Relaxed surfaces of La3Y2Hf5N10 (R-3m)

Miller indices refer to the conventional cell with roughly a = 3.3 Å, c = 86.3 Å. A slab's termination, or an adsorbate's site, needn't be the most stable one. Unless it was free, the lattice is the bulk crystal's, which may come from another functional.

A (0 1 -1 20) slab (25 Hf, 15 La, 50 N and 10 Y atoms), relaxed in r2SCAN:
100
Lattice="3.3228 0 0 0 34.5684 0 0 0 25.7641" pbc="T T F"
N 0 31.834 7.924
N 0 4.398 8.044
N 0 18.08 7.969
La 1.661 33.983 7.979
La 1.661 6.481 8.078
Y 1.661 13.344 8.119
La 1.661 20.225 8.062
Y 1.661 27.096 8.095
N 0 28.798 8.145
N 0 1.393 8.195
N 0 11.572 8.194
N 0 15.05 8.178
Hf 1.661 16.706 8.211
N 0 25.318 8.175
Hf 1.661 30.455 8.176
Hf 1.661 2.944 8.264
N 0 8.56 8.292
N 0 22.308 8.277
Hf 1.661 9.995 8.388
Hf 1.661 23.744 8.367
N 1.661 30.297 10.241
N 1.661 2.813 10.317
N 1.661 16.552 10.274
N 1.661 23.721 10.439
N 1.661 27.244 10.447
Hf 0 28.824 10.449
Hf 0 1.254 10.477
N 1.661 9.969 10.461
N 1.661 13.496 10.478
Hf 0 15.069 10.474
La 0 18.628 10.511
Hf 0 22.061 10.538
La 0 32.361 10.471
La 0 4.883 10.559
Hf 0 8.309 10.559
Y 0 11.763 10.573
Y 0 25.518 10.556
N 1.661 34.356 10.567
N 1.661 6.885 10.667
N 1.661 20.639 10.652
N 0 14.935 12.64
N 0 28.687 12.609
N 0 1.217 12.685
N 0 8.361 12.83
N 0 22.111 12.805
La 1.661 3.239 12.911
Hf 1.661 6.75 12.899
Y 1.661 10.124 12.89
Hf 1.661 13.494 12.886
La 1.661 17.001 12.882
Hf 1.661 20.509 12.878
Y 1.661 23.879 12.874
N 0 25.642 12.934
Hf 1.661 27.253 12.865
La 1.661 30.764 12.853
Hf 1.661 34.286 12.882
N 0 11.892 12.959
N 0 19.067 13.124
N 0 32.785 13.079
N 0 5.316 13.155
N 1.661 13.364 15.112
N 1.661 27.118 15.097
Y 0 8.485 15.208
Hf 0 11.942 15.226
Y 0 22.239 15.191
Hf 0 25.694 15.205
La 0 29.12 15.206
N 1.661 34.215 15.198
La 0 1.642 15.293
Hf 0 5.178 15.315
N 1.661 6.759 15.317
N 1.661 10.282 15.325
La 0 15.375 15.253
Hf 0 18.933 15.29
N 1.661 20.507 15.286
N 1.661 24.034 15.303
Hf 0 32.748 15.287
N 1.661 31.189 15.447
N 1.661 3.705 15.523
N 1.661 17.45 15.49
Hf 1.661 10.258 17.397
Hf 1.661 24.008 17.376
N 0 11.695 17.487
N 0 25.442 17.472
Hf 1.661 31.059 17.5
Hf 1.661 3.547 17.588
N 0 5.205 17.62
N 0 8.685 17.59
Hf 1.661 17.296 17.553
N 0 18.953 17.586
Y 1.661 20.659 17.645
N 0 22.431 17.57
N 0 32.61 17.569
Y 1.661 6.906 17.669
La 1.661 13.778 17.703
La 1.661 27.522 17.686
N 0 29.604 17.72
La 1.661 0.02 17.785
N 0 2.168 17.84
N 0 15.923 17.795

A (0001) slab (10 Hf, 6 La, 20 N and 4 Y atoms), relaxed in r2SCAN with the first 28 atoms held:
40
Lattice="3.3228 0 0 0 5.7553 0 0 0 44.3964" pbc="T T F"
La 1.661 0.959 13.768
La 0 3.837 13.768
N 0 1.918 15.602
N 1.661 4.796 15.602
Hf 0 0 16.695
Hf 1.661 2.878 16.695
N 1.661 0.959 18.008
N 0 3.837 18.008
Y 0 1.918 19.469
Y 1.661 4.796 19.469
N 0 0 20.935
N 1.661 2.878 20.935
Hf 1.661 0.959 22.242
Hf 0 3.837 22.242
N 0 1.918 23.339
N 1.661 4.796 23.339
La 0 0 25.172
La 1.661 2.878 25.172
N 1.661 0.959 27.005
N 0 3.837 27.005
Hf 0 1.918 28.103
Hf 1.661 4.796 28.103
N 0 0 29.41
N 1.661 2.878 29.41
Y 1.661 0.959 30.876
Y 0 3.837 30.876
N 0 1.918 32.337
N 1.661 4.796 32.337
La 0 5.52 8.113
N 1.661 0.847 9.536
N 0 3.931 9.685
Hf 0 1.944 10.705
Hf 1.661 4.77 10.9
N 1.661 2.847 11.921
N 0 0.051 11.984
Hf 1.661 2.929 33.558
Hf 0 5.74 33.712
N 0 3.772 34.678
N 1.661 1.035 34.808
La 0 2.121 36.311

A (0001) slab (10 Hf, 6 La, 20 N and 4 Y atoms), relaxed in r2SCAN:
40
Lattice="3.3228 0 0 0 5.7553 0 0 0 44.3964" pbc="T T F"
La 0 5.558 8.08
N 1.661 0.886 9.575
N 0 3.918 9.712
Hf 0 1.943 10.676
Hf 1.661 4.755 10.838
N 1.661 2.869 12.025
N 0 0.029 12.06
Y 1.661 0.974 13.504
Y 0 3.839 13.536
N 0 1.921 14.986
N 1.661 4.798 14.989
Hf 0 0.007 16.29
Hf 1.661 2.883 16.298
N 1.661 0.964 17.389
N 0 3.841 17.388
La 0 1.921 19.225
La 1.661 4.798 19.225
N 0 0 21.016
N 1.661 2.877 21.017
Hf 1.661 0.959 22.198
Hf 0 3.837 22.198
N 0 1.918 23.38
N 1.661 4.797 23.38
La 1.661 2.876 25.171
La 0 5.753 25.171
N 1.661 0.954 27.008
N 0 3.832 27.008
Hf 0 1.912 28.106
Hf 1.661 4.79 28.098
N 1.661 2.875 29.408
N 0 5.752 29.411
Y 1.661 0.945 30.892
Y 0 3.835 30.86
N 0 1.889 32.337
N 1.661 4.804 32.372
Hf 1.661 2.919 33.558
Hf 0 5.731 33.721
N 0 3.755 34.684
N 1.661 1.032 34.822
La 0 2.116 36.316

A (0 1 -1 11) slab (20 Hf, 12 La, 40 N and 8 Y atoms), relaxed in r2SCAN with the first 31 atoms held:
80
Lattice="3.3228 0 0 1.6614 30.6311 0 0 0 27.0569" pbc="T T F"
N 3.323 1.44 11.494
Hf 1.661 21.272 11.619
N 1.661 10.313 11.684
Y 3.323 30.369 11.891
N 3.323 19.714 12.069
Hf 3.323 8.872 12.178
N 1.661 28.662 12.287
Y 1.661 18.007 12.464
N 1.661 7.432 12.671
Hf 3.323 27.104 12.737
N 3.323 16.305 12.861
La 3.323 5.419 12.954
N 1.661 3.368 13.223
Hf 1.661 14.742 13.31
N 1.661 25.744 13.259
La 3.323 23.692 13.528
Hf 3.323 2.011 13.747
N 3.323 13.386 13.834
N 1.661 21.641 13.798
La 1.661 11.334 14.103
N 1.661 0.448 14.195
Hf 3.323 20.28 14.32
N 3.323 9.321 14.386
Y 1.661 29.377 14.593
N 1.661 18.723 14.77
Hf 1.661 7.881 14.879
N 3.323 27.67 14.988
Y 3.323 17.016 15.166
N 3.323 6.441 15.373
Hf 1.661 26.113 15.438
N 1.661 15.314 15.563
La 3.323 25.355 7.894
N 1.661 5.096 8.137
N 1.661 23.566 8.442
Hf 3.323 3.943 8.502
La 1.661 13.109 8.488
N 1.661 2.29 8.921
N 3.323 11.368 9.034
Hf 3.323 22.247 9.071
Y 3.323 0.683 9.176
N 1.661 20.693 9.414
Hf 1.661 9.991 9.666
N 3.323 29.62 9.677
Y 3.323 19.003 9.764
La 1.661 6.576 9.903
N 3.323 8.509 9.933
N 1.661 17.308 10.236
Hf 1.661 28.142 10.154
N 3.323 26.744 10.544
N 3.323 4.379 10.55
Hf 3.323 15.81 10.712
La 1.661 24.774 10.78
Hf 1.661 2.949 11.074
N 1.661 14.411 11.107
N 3.323 22.649 11.086
La 3.323 12.457 11.38
La 1.661 4.303 15.673
N 3.323 2.358 15.948
Hf 3.323 13.798 15.982
N 3.323 24.723 15.955
Hf 1.661 0.959 16.336
N 1.661 12.369 16.505
La 1.661 22.576 16.54
N 3.323 20.599 16.551
Hf 1.661 19.182 16.827
N 1.661 30.109 16.805
N 1.661 8.243 17.124
La 3.323 10.172 17.148
Y 3.323 28.414 17.298
Hf 3.323 6.763 17.392
N 3.323 17.747 17.401
N 1.661 26.805 17.569
Y 1.661 16.051 17.867
N 1.661 5.386 18.024
Hf 3.323 25.155 18.011
N 3.323 14.446 18.135
N 1.661 24.005 18.364
La 3.323 3.647 18.569
Hf 1.661 12.798 18.555
N 3.323 11.646 18.92

A (01-18) slab (20 Hf, 12 La, 40 N and 8 Y atoms), relaxed in r2SCAN:
80
Lattice="3.3228 0 0 0 29.7627 0 0 0 28.6334" pbc="T T F"
N 0 23.796 8.1
Hf 1.661 22.672 8.6
La 0 13.617 8.922
N 0 5.573 9.219
N 0 21.109 9.185
N 1.661 11.938 9.622
Y 1.661 19.512 9.619
Hf 1.661 4.452 9.676
La 0 25.32 9.758
N 0 2.83 10.237
N 0 17.898 10.286
Hf 0 10.609 10.37
N 1.661 23.363 10.583
Y 1.661 1.246 10.657
N 1.661 9.158 10.736
La 0 7.223 10.837
Hf 1.661 16.46 10.878
Hf 0 21.951 11.285
N 0 29.363 11.323
N 0 15.092 11.397
N 1.661 5.056 11.674
N 1.661 20.491 11.803
La 1.661 13.196 11.875
Hf 1.661 27.942 11.937
Hf 0 3.673 12.316
N 0 11.123 12.348
Y 0 18.855 12.441
N 0 26.547 12.441
N 1.661 2.197 12.853
N 1.661 17.127 12.932
La 1.661 24.64 12.876
Hf 1.661 9.685 12.968
N 0 22.607 13.363
Y 0 0.554 13.483
N 0 8.299 13.485
Hf 0 15.653 13.553
La 1.661 6.333 13.956
Hf 1.661 21.283 14.039
N 1.661 28.593 13.981
N 1.661 14.344 14.241
N 0 4.29 14.392
Hf 0 27.113 14.594
La 0 12.3 14.677
N 0 19.803 14.652
Hf 1.661 2.98 15.081
N 1.661 10.335 15.148
Y 1.661 18.079 15.15
N 1.661 25.789 15.27
N 0 1.507 15.702
Hf 0 8.949 15.665
N 0 16.437 15.78
La 0 23.757 15.757
N 1.661 21.849 16.193
Y 1.661 29.541 16.193
N 1.661 7.51 16.285
Hf 1.661 14.96 16.318
Hf 0 20.455 16.697
La 0 5.438 16.759
N 0 27.905 16.83
N 0 13.578 16.959
N 1.661 3.542 17.237
N 1.661 19.034 17.31
Hf 1.661 26.445 17.348
Hf 0 2.174 17.755
La 1.661 11.411 17.796
N 0 9.475 17.898
Y 0 17.387 17.976
N 0 25.034 18.05
N 1.661 0.735 18.347
Hf 1.661 8.024 18.263
N 1.661 15.803 18.396
La 1.661 23.077 18.875
N 0 6.695 19.011
Hf 0 14.182 18.958
Y 0 28.884 19.014
N 1.661 13.06 19.414
N 1.661 27.287 19.448
La 1.661 5.016 19.712
Hf 0 25.725 20.033
N 1.661 24.601 20.533
